Relaxed structures from a DFT study of Cl on Si's site in Si (Fd-3m)

They can include metastable forms and reference structures, such as a clean host or a free molecule. Learned potentials proposed many of the starting structures, and made any amorphous part.

A periodic cell (ClSi511, charge +1), relaxed in r2SCAN:
512
Lattice="21.777 0 0 0 0 21.777 0 -21.777 0" pbc="T T T"
Si 2.72 -19.056 -0.001
Si 8.164 -19.057 0.001
Si 13.612 -19.064 0.01
Si 19.055 -19.055 0
Si -0.001 -16.334 -0.001
Si 5.441 -16.335 0.001
Si 10.886 -16.34 0.013
Si 16.336 -16.336 0.008
Si 2.72 -13.611 0
Si 8.159 -13.612 0.013
Si 13.614 -13.614 0.016
Si 19.064 -13.612 0.009
Si 0.001 -10.887 0
Si 5.434 -10.886 0.01
Si 10.885 -10.885 0.016
Si 16.339 -10.886 0.013
Si 2.722 -8.164 -0.001
Si 8.162 -8.162 0.008
Si 13.612 -8.159 0.013
Si 19.057 -8.164 0.001
Si 0.001 -5.442 -0.001
Si 5.443 -5.443 0
Si 10.886 -5.435 0.009
Si 16.335 -5.441 0.001
Si 2.722 -2.722 0
Si 8.164 -2.722 -0.001
Si 13.611 -2.72 0
Si 19.056 -2.72 -0.001
Si 0 0 0
Si 5.442 -0.002 -0.001
Si 10.887 -0.001 0
Si 16.334 0.001 -0.001
Si 1.36 -20.417 1.361
Si 6.802 -20.418 1.361
Si 12.247 -20.422 1.366
Si 17.694 -20.416 1.361
Si 4.08 -17.696 1.361
Si 9.522 -17.7 1.368
Si 14.971 -17.697 1.366
Si 20.416 -17.695 1.361
Si 1.36 -14.973 1.36
Si 6.798 -14.976 1.368
Si 12.247 -14.975 1.37
Si 17.697 -14.972 1.365
Si 4.077 -12.251 1.366
Si 9.523 -12.251 1.37
Si 14.975 -12.248 1.37
Si 20.421 -12.248 1.365
Si 1.361 -9.526 1.36
Si 6.802 -9.527 1.366
Si 12.251 -9.523 1.37
Si 17.7 -9.522 1.368
Si 4.082 -6.804 1.361
Si 9.527 -6.802 1.366
Si 14.976 -6.799 1.368
Si 20.418 -6.803 1.361
Si 1.361 -4.082 1.361
Si 6.804 -4.083 1.361
Si 12.251 -4.077 1.365
Si 17.696 -4.081 1.361
Si 4.082 -1.361 1.361
Si 9.525 -1.362 1.36
Si 14.973 -1.36 1.36
Si 20.416 -1.36 1.361
Si 0 -19.055 2.722
Si 5.441 -19.057 2.721
Si 10.887 -19.059 2.725
Si 16.335 -19.057 2.723
Si 2.72 -16.334 2.722
Si 8.162 -16.336 2.726
Si 13.611 -16.336 2.726
Si 19.057 -16.335 2.723
Si 0.002 -13.611 2.722
Si 5.439 -13.611 2.725
Si 10.887 -13.612 2.727
Si 16.336 -13.611 2.726
Si 2.72 -10.887 2.723
Si 8.162 -10.887 2.726
Si 13.612 -10.887 2.727
Si 19.059 -10.887 2.725
Si 0.001 -8.164 2.721
Si 5.441 -8.164 2.723
Si 10.887 -8.163 2.726
Si 16.336 -8.163 2.726
Si 2.722 -5.443 2.722
Si 8.164 -5.441 2.723
Si 13.612 -5.439 2.725
Si 19.057 -5.442 2.721
Si 0 -2.721 2.722
Si 5.443 -2.722 2.722
Si 10.887 -2.72 2.722
Si 16.334 -2.72 2.721
Si 2.721 0 2.722
Si 8.164 -0.002 2.722
Si 13.612 -0.002 2.723
Si 19.055 0 2.722
Si 4.081 -20.417 4.084
Si 9.525 -20.42 4.084
Si 14.972 -20.418 4.083
Si 20.416 -20.416 4.083
Si 1.36 -17.695 4.084
Si 6.801 -17.698 4.084
Si 12.248 -17.697 4.084
Si 17.695 -17.696 4.082
Si 4.079 -14.974 4.084
Si 9.524 -14.974 4.085
Si 14.973 -14.973 4.084
Si 20.418 -14.973 4.083
Si 6.801 -12.25 4.084
Si 1.361 -12.249 4.08
Si 12.249 -12.249 4.085
Si 17.697 -12.249 4.084
Si 4.08 -9.526 4.083
Si 9.525 -9.525 4.084
Si 14.974 -9.525 4.084
Si 20.419 -9.525 4.084
Si 1.361 -6.804 4.084
Si 6.803 -6.803 4.082
Si 12.25 -6.801 4.084
Si 17.697 -6.801 4.084
Si 4.082 -4.083 4.083
Si 9.526 -4.081 4.083
Si 14.973 -4.079 4.084
Si 20.417 -4.082 4.084
Si 1.361 -1.361 4.083
Si 6.804 -1.362 4.084
Si 12.249 -1.361 4.08
Si 17.695 -1.36 4.084
Si 2.721 -19.056 5.444
Si 8.163 -19.058 5.443
Si 13.611 -19.059 5.442
Si 19.055 -19.055 5.444
Si 0 -16.334 5.445
Si 5.441 -16.336 5.443
Si 10.887 -16.336 5.443
Si 16.335 -16.335 5.442
Si 2.716 -13.612 5.441
Si 8.163 -13.612 5.443
Si 13.612 -13.611 5.442
Si 19.059 -13.611 5.442
Si 0.006 -10.887 5.441
Si 5.44 -10.888 5.442
Si 10.887 -10.887 5.442
Si 16.336 -10.887 5.442
Si 2.722 -8.165 5.445
Si 8.163 -8.163 5.442
Si 13.612 -8.163 5.442
Si 19.058 -8.163 5.443
Si 0.001 -5.443 5.444
Si 5.443 -5.443 5.444
Si 10.888 -5.44 5.442
Si 16.336 -5.44 5.443
Si 2.722 -2.722 5.444
Si 8.165 -2.722 5.445
Si 13.612 -2.716 5.441
Si 19.056 -2.721 5.444
Si 0 0 5.444
Si 5.443 -0.001 5.444
Si 10.887 -0.005 5.441
Si 16.334 0 5.445
Si 1.36 -20.416 6.806
Si 6.803 -20.417 6.806
Si 12.25 -20.424 6.798
Si 17.694 -20.416 6.805
Si 4.081 -17.695 6.806
Si 9.525 -17.697 6.802
Si 14.974 -17.698 6.801
Si 20.416 -17.695 6.805
Si 1.359 -14.973 6.806
Si 6.801 -14.974 6.802
Si 12.25 -14.974 6.8
Si 17.697 -14.974 6.8
Si 4.074 -12.249 6.798
Si 9.524 -12.249 6.8
Si 14.974 -12.25 6.8
Si 20.424 -12.25 6.798
Si 1.362 -9.526 6.806
Si 6.801 -9.525 6.801
Si 12.249 -9.524 6.8
Si 17.697 -9.525 6.802
Si 4.083 -6.804 6.805
Si 9.525 -6.801 6.8
Si 14.974 -6.801 6.802
Si 20.417 -6.803 6.806
Si 1.361 -4.082 6.805
Si 6.804 -4.083 6.805
Si 12.249 -4.074 6.798
Si 17.695 -4.081 6.806
Si 4.082 -1.361 6.806
Si 9.526 -1.362 6.806
Si 14.973 -1.36 6.806
Si 20.416 -1.36 6.805
Si -0.001 -19.055 8.166
Si 5.443 -19.056 8.167
Si 10.885 -19.068 8.153
Si 16.333 -19.055 8.166
Si 2.72 -16.335 8.167
Si 8.164 -16.335 8.162
Si 13.61 -16.338 8.157
Si 19.055 -16.333 8.166
Si 0 -13.61 8.166
Si 5.43 -13.614 8.153
Si 10.886 -13.613 8.156
Si 16.339 -13.61 8.157
Si 2.722 -10.888 8.166
Si 8.16 -10.888 8.157
Si 13.613 -10.885 8.156
Si 19.069 -10.884 8.152
Si 0.002 -8.164 8.166
Si 5.443 -8.166 8.166
Si 10.888 -8.16 8.157
Si 16.335 -8.163 8.161
Si 2.723 -5.443 8.166
Si 8.166 -5.443 8.166
Si 13.614 -5.43 8.152
Si 19.056 -5.443 8.167
Si 0 -2.721 8.166
Si 5.443 -2.722 8.166
Si 10.888 -2.721 8.166
Si 16.335 -2.719 8.166
Si 2.721 0 8.166
Si 8.164 -0.002 8.167
Si 13.611 0 8.166
Si 19.055 0.001 8.166
Si 4.082 -20.417 9.528
Si 9.526 -20.418 9.526
Si 14.973 -20.416 9.528
Si 20.416 -20.416 9.527
Si 1.359 -17.695 9.528
Si 6.805 -17.694 9.527
Si 12.25 -17.713 9.505
Si 17.694 -17.694 9.526
Si 4.08 -14.973 9.526
Si 9.526 -14.972 9.52
Si 14.977 -14.977 9.512
Si 20.416 -14.973 9.527
Si 17.713 -12.25 9.504
Si 1.361 -12.249 9.527
Si 6.785 -12.248 9.505
Si 12.249 -12.249 9.509
Si 4.083 -9.526 9.528
Si 9.522 -9.522 9.512
Si 14.972 -9.526 9.519
Si 20.418 -9.526 9.526
Si 1.363 -6.804 9.527
Si 6.804 -6.804 9.526
Si 12.248 -6.785 9.504
Si 17.694 -6.805 9.527
Si 4.083 -4.083 9.527
Si 9.526 -4.083 9.527
Si 14.973 -4.08 9.526
Si 20.417 -4.082 9.528
Si 1.361 -1.361 9.528
Si 6.803 -1.363 9.528
Si 12.249 -1.361 9.527
Si 17.695 -1.359 9.527
Si 2.72 -19.056 10.888
Si 8.165 -19.057 10.887
Si 13.608 -19.056 10.886
Si 19.054 -19.054 10.888
Si 10.885 -16.356 10.859
Si -0.001 -16.333 10.889
Si 5.442 -16.334 10.887
Si 16.331 -16.331 10.885
Si 2.721 -13.611 10.887
Si 8.142 -13.613 10.859
Si 13.613 -13.612 10.861
Si 19.056 -13.608 10.885
Si 0.001 -10.887 10.887
Si 5.443 -10.891 10.886
Si 10.886 -10.885 10.861
Si 16.357 -10.885 10.859
Si 2.723 -8.165 10.888
Si 8.167 -8.167 10.885
Si 19.057 -8.165 10.887
Si 13.613 -8.142 10.859
Si 0.002 -5.443 10.888
Si 5.444 -5.444 10.888
Si 10.891 -5.442 10.885
Si 16.334 -5.442 10.887
Si 2.722 -2.722 10.888
Si 8.165 -2.723 10.889
Si 13.611 -2.72 10.887
Si 19.056 -2.72 10.888
Si -0.001 0.001 10.888
Si 5.443 -0.002 10.888
Si 10.887 -0.001 10.887
Si 16.333 0.001 10.888
Si 1.359 -20.416 12.25
Si 6.803 -20.418 12.248
Si 12.249 -20.417 12.248
Si 17.693 -20.414 12.249
Si 4.08 -17.695 12.248
Si 9.527 -17.695 12.248
Si 14.972 -17.693 12.246
Si 20.414 -17.694 12.249
Si 1.36 -14.972 12.249
Si 6.804 -14.971 12.248
Si 12.269 -15.003 12.201
Si 17.693 -14.972 12.246
Si 15.004 -12.268 12.2
Si 4.081 -12.249 12.248
Si 9.495 -12.229 12.2
Si 20.417 -12.249 12.248
Si 1.361 -9.526 12.249
Si 6.805 -9.527 12.246
Si 12.23 -9.495 12.2
Si 17.695 -9.528 12.248
Si 4.085 -6.805 12.249
Si 9.527 -6.806 12.246
Si 14.971 -6.804 12.248
Si 20.418 -6.803 12.248
Si 1.362 -4.082 12.25
Si 6.805 -4.085 12.249
Si 12.249 -4.081 12.248
Si 17.695 -4.08 12.248
Si 4.082 -1.362 12.25
Si 9.526 -1.361 12.249
Si 14.972 -1.36 12.249
Si 20.416 -1.359 12.25
Si 10.687 -13.811 13.38
Si 13.812 -10.686 13.38
Si -0.002 -19.054 13.61
Si 5.433 -19.065 13.607
Si 10.884 -19.06 13.607
Si 16.33 -19.053 13.61
Si 8.146 -16.352 13.609
Si 2.72 -16.334 13.61
Si 13.598 -16.34 13.607
Si 19.053 -16.33 13.61
Si 0 -13.61 13.61
Si 5.439 -13.614 13.607
Si 16.341 -13.598 13.607
Si 2.721 -10.888 13.61
Si 8.158 -10.9 13.607
Si 19.06 -10.884 13.607
Si 0.002 -8.164 13.609
Si 5.445 -8.169 13.61
Si 10.901 -8.158 13.607
Si 16.352 -8.146 13.609
Si 2.724 -5.444 13.61
Si 8.169 -5.445 13.61
Si 13.615 -5.439 13.607
Si 19.066 -5.433 13.607
Si 0.003 -2.719 13.61
Si 5.445 -2.724 13.61
Si 10.889 -2.721 13.61
Si 16.334 -2.72 13.609
Si 2.719 -0.003 13.61
Si 8.164 -0.002 13.61
Si 13.61 0 13.61
Si 19.054 0.002 13.61
Si 14.954 -14.954 14.947
Si 9.545 -9.544 14.947
Si 4.077 -20.422 14.972
Si 9.525 -20.419 14.972
Si 14.971 -20.417 14.971
Si 20.411 -20.411 14.972
Si 1.359 -17.694 14.971
Si 6.788 -17.71 14.972
Si 12.247 -17.703 14.972
Si 17.683 -17.683 14.969
Si 4.08 -14.974 14.972
Si 9.502 -14.997 14.98
Si 20.417 -14.971 14.971
Si 6.795 -12.252 14.971
Si 1.361 -12.249 14.971
Si 17.703 -12.247 14.971
Si 4.082 -9.527 14.971
Si 14.997 -9.501 14.98
Si 20.419 -9.525 14.972
Si 1.362 -6.804 14.971
Si 6.815 -6.816 14.969
Si 12.252 -6.795 14.971
Si 17.711 -6.788 14.972
Si 4.087 -4.088 14.972
Si 9.527 -4.082 14.971
Si 14.974 -4.08 14.972
Si 20.422 -4.077 14.972
Si 1.361 -1.361 14.972
Si 6.804 -1.362 14.971
Si 12.249 -1.361 14.971
Si 17.694 -1.36 14.971
Cl 12.247 -12.252 15.443
Si 21.775 -21.774 16.332
Si 2.72 -19.056 16.332
Si 8.161 -19.06 16.332
Si 13.609 -19.059 16.334
Si 19.047 -19.047 16.333
Si -0.001 -16.333 16.332
Si 5.439 -16.338 16.332
Si 10.884 -16.345 16.329
Si 16.317 -16.317 16.341
Si 2.72 -13.612 16.332
Si 8.153 -13.614 16.329
Si 19.059 -13.609 16.334
Si 0.001 -10.887 16.332
Si 5.439 -10.889 16.334
Si 16.346 -10.884 16.329
Si 2.722 -8.166 16.332
Si 8.181 -8.182 16.341
Si 13.615 -8.153 16.329
Si 19.06 -8.161 16.331
Si 5.451 -5.451 16.333
Si 0.002 -5.442 16.332
Si 10.889 -5.439 16.334
Si 16.338 -5.439 16.331
Si 2.724 -2.724 16.332
Si 8.166 -2.722 16.332
Si 13.612 -2.72 16.332
Si 19.056 -2.72 16.332
Si 5.442 -0.002 16.332
Si 10.887 -0.001 16.332
Si 16.333 0.001 16.332
Si 13.735 -13.735 16.546
Si 10.764 -10.764 16.545
Si 1.359 -20.416 17.694
Si 6.802 -20.419 17.695
Si 12.247 -20.419 17.695
Si 17.693 -20.415 17.693
Si 4.079 -17.696 17.695
Si 9.52 -17.699 17.697
Si 14.967 -17.697 17.696
Si 20.415 -17.693 17.693
Si 1.36 -14.972 17.694
Si 6.799 -14.978 17.697
Si 17.697 -14.967 17.695
Si 4.08 -12.251 17.695
Si 20.419 -12.247 17.695
Si 1.362 -9.526 17.694
Si 6.802 -9.532 17.696
Si 17.699 -9.521 17.697
Si 4.083 -6.805 17.693
Si 9.532 -6.802 17.695
Si 14.978 -6.799 17.697
Si 20.419 -6.802 17.695
Si 1.362 -4.082 17.694
Si 6.805 -4.084 17.693
Si 12.251 -4.08 17.695
Si 17.696 -4.08 17.695
Si 4.082 -1.362 17.694
Si 9.526 -1.362 17.694
Si 14.972 -1.36 17.694
Si 20.416 -1.36 17.694
Si 12.214 -15.019 17.752
Si 9.48 -12.284 17.752
Si 15.018 -12.214 17.751
Si 12.284 -9.481 17.751
Si -0.002 -19.056 19.054
Si 5.442 -19.057 19.055
Si 10.886 -19.059 19.057
Si 16.334 -19.055 19.056
Si 13.618 -16.359 19.087
Si 2.719 -16.334 19.055
Si 8.163 -16.336 19.058
Si 19.055 -16.334 19.056
Si 0.001 -13.61 19.055
Si 5.439 -13.613 19.057
Si 10.883 -13.616 19.095
Si 16.358 -13.618 19.086
Si 2.721 -10.888 19.055
Si 8.14 -10.881 19.087
Si 13.615 -10.883 19.095
Si 19.059 -10.886 19.056
Si 0.002 -8.164 19.055
Si 5.443 -8.165 19.056
Si 16.336 -8.163 19.057
Si 10.88 -8.141 19.086
Si 2.723 -5.443 19.054
Si 8.165 -5.443 19.056
Si 13.613 -5.439 19.056
Si 19.057 -5.442 19.055
Si 0.001 -2.721 19.054
Si 5.443 -2.723 19.054
Si 10.888 -2.721 19.055
Si 16.334 -2.719 19.055
Si 2.721 -0.001 19.054
Si 8.164 -0.002 19.055
Si 13.61 -0.001 19.055
Si 19.055 0.001 19.054
Si 4.081 -20.418 20.416
Si 9.524 -20.419 20.417
Si 14.971 -20.417 20.416
Si 20.416 -20.416 20.416
Si 1.359 -17.695 20.416
Si 6.801 -17.698 20.419
Si 12.241 -17.711 20.435
Si 17.693 -17.694 20.417
Si 4.08 -14.975 20.417
Si 9.515 -14.984 20.436
Si 14.973 -14.973 20.43
Si 20.416 -14.971 20.416
Si 6.788 -12.257 20.435
Si 1.361 -12.249 20.417
Si 12.249 -12.249 20.442
Si 17.71 -12.242 20.435
Si 4.082 -9.528 20.416
Si 9.525 -9.526 20.43
Si 14.983 -9.515 20.436
Si 20.418 -9.524 20.417
Si 1.362 -6.804 20.416
Si 6.805 -6.805 20.417
Si 12.257 -6.789 20.435
Si 17.697 -6.802 20.418
Si 4.083 -4.083 20.416
Si 9.527 -4.082 20.416
Si 14.974 -4.08 20.417
Si 20.417 -4.081 20.416
Si 1.361 -1.361 20.416
Si 6.803 -1.363 20.416
Si 12.249 -1.361 20.417
Si 17.695 -1.359 20.416
